Relaxed structures from a DFT study of a free-standing (211) film of 5 cation layers cut from antipolar orthorhombic (Pbca) ZrO2; indexed on a 10.1 × 5.3 × 5.1 Å cell, bare

They can include metastable forms, forms that only their symmetry keeps from distorting, and reference structures, such as a clean host or a free molecule. Many lattices were held, and may come from another functional. Learned potentials proposed many of the starting structures, and made any amorphous part.

A film (80 O and 40 Zr atoms), relaxed in r2SCAN+rVV10:
120
Lattice="7.3182 0 0 0.2508 12.4445 0 0 0 28.2" pbc="T T F"
O 5.193 8.362 7.007
O 4.291 3.343 7.234
O 2.4 9.641 7.207
O 3.281 6.155 7.279
O 7.084 0.168 7.395
O 7.009 5.923 7.442
O 3.598 12.379 7.492
O 1.413 3.201 7.891
O 7.06 10.13 7.935
Zr 4.979 5.074 8.013
Zr 1.614 11.274 7.997
Zr 6.789 7.997 8.12
Zr 3.529 8.267 8.108
Zr 3.288 1.892 8.196
Zr 1.601 5.328 8.185
Zr 5.532 11.52 8.242
Zr 7.179 1.923 8.483
O 1.562 7.414 8.734
O 5.174 1.165 8.801
O 1.535 0.865 9.097
O 5.276 6.951 9.133
O 4.347 10.084 9.107
O 6.179 3.782 9.162
O 3.338 4.835 9.427
O 1.653 10.62 9.899
O 0.742 5.458 10.144
O 7.052 8.439 10.213
O 6.266 11.714 10.17
O 3.436 2.26 10.289
O 3.418 8.098 10.414
O 7.08 1.888 10.583
Zr 1.517 7.287 10.908
O 3.604 12.258 10.94
Zr 5.067 1.031 11.014
Zr 3.42 10.204 11.036
Zr 6.936 4.029 11.111
Zr 1.697 1.154 11.228
Zr 5.39 7.418 11.177
Zr 3.529 4.156 11.324
Zr 7.331 10.352 11.291
O 5.264 5.372 11.404
O 1.557 3.271 11.713
O 5.394 9.568 11.767
O 5.21 2.92 11.999
O 1.746 9.192 11.998
O 2.563 5.947 12.102
O 0.855 12.131 12.128
O 7.157 7.089 12.349
O 5.239 0.212 12.872
O 2.545 1.419 13.141
O 4.418 7.666 13.118
O 3.545 10.596 13.179
O 7.192 4.395 13.265
O 7.221 10.209 13.448
O 3.509 4.049 13.548
O 7.131 1.939 13.865
Zr 5.275 9.437 13.929
Zr 1.534 3.177 13.967
Zr 3.389 6.158 14.049
Zr 5.454 3.328 14.148
Zr 1.89 9.57 14.123
Zr 7.21 12.36 14.076
Zr 7.308 6.308 14.231
Zr 3.573 0.052 14.269
O 1.713 7.547 14.333
O 5.334 5.437 14.65
O 1.877 11.723 14.75
O 1.651 5.091 14.932
O 5.554 11.336 15.019
O 4.426 1.821 15.081
O 6.3 8.068 15.057
O 3.608 9.276 15.326
O 1.688 2.397 15.849
O 6.282 3.54 16.095
O 0.925 9.801 16.07
O 7.101 0.295 16.201
O 3.633 6.567 16.198
O 3.704 12.364 16.43
O 7.287 6.217 16.485
O 3.579 4.114 16.793
Zr 5.314 5.329 16.874
Zr 1.767 11.582 16.907
Zr 3.455 2.069 17.022
Zr 7.149 8.335 16.969
Zr 1.906 5.461 17.085
Zr 3.778 8.456 17.183
Zr 5.678 11.728 17.163
Zr 7.329 2.202 17.29
O 5.492 9.674 17.259
O 1.765 7.6 17.615
O 5.428 1.39 17.783
O 5.407 7.226 17.908
O 1.794 1.048 17.985
O 2.829 10.218 18.027
O 0.786 4.03 18.054
O 7.444 11.31 18.299
O 5.507 4.648 18.769
O 2.667 5.705 19.035
O 3.569 2.534 19.066
O 7.309 8.62 19.101
O 4.747 11.849 19.09
O 3.67 8.323 19.398
O 7.283 2.072 19.464
Zr 1.667 7.561 19.716
Zr 7.243 4.157 20.013
Zr 5.556 7.596 20
Zr 3.559 10.413 19.955
Zr 5.315 1.223 20.09
Zr 2.056 1.488 20.079
Zr 3.865 4.411 20.184
Zr 7.476 10.656 20.201
O 7.432 6.284 20.307
O 2.034 11.802 20.264
O 5.498 9.553 20.705
O 1.836 3.563 20.756
O 1.758 9.318 20.802
O 5.564 3.331 20.92
O 4.554 6.143 20.962
O 6.694 12.291 20.989
O 3.652 1.126 21.193
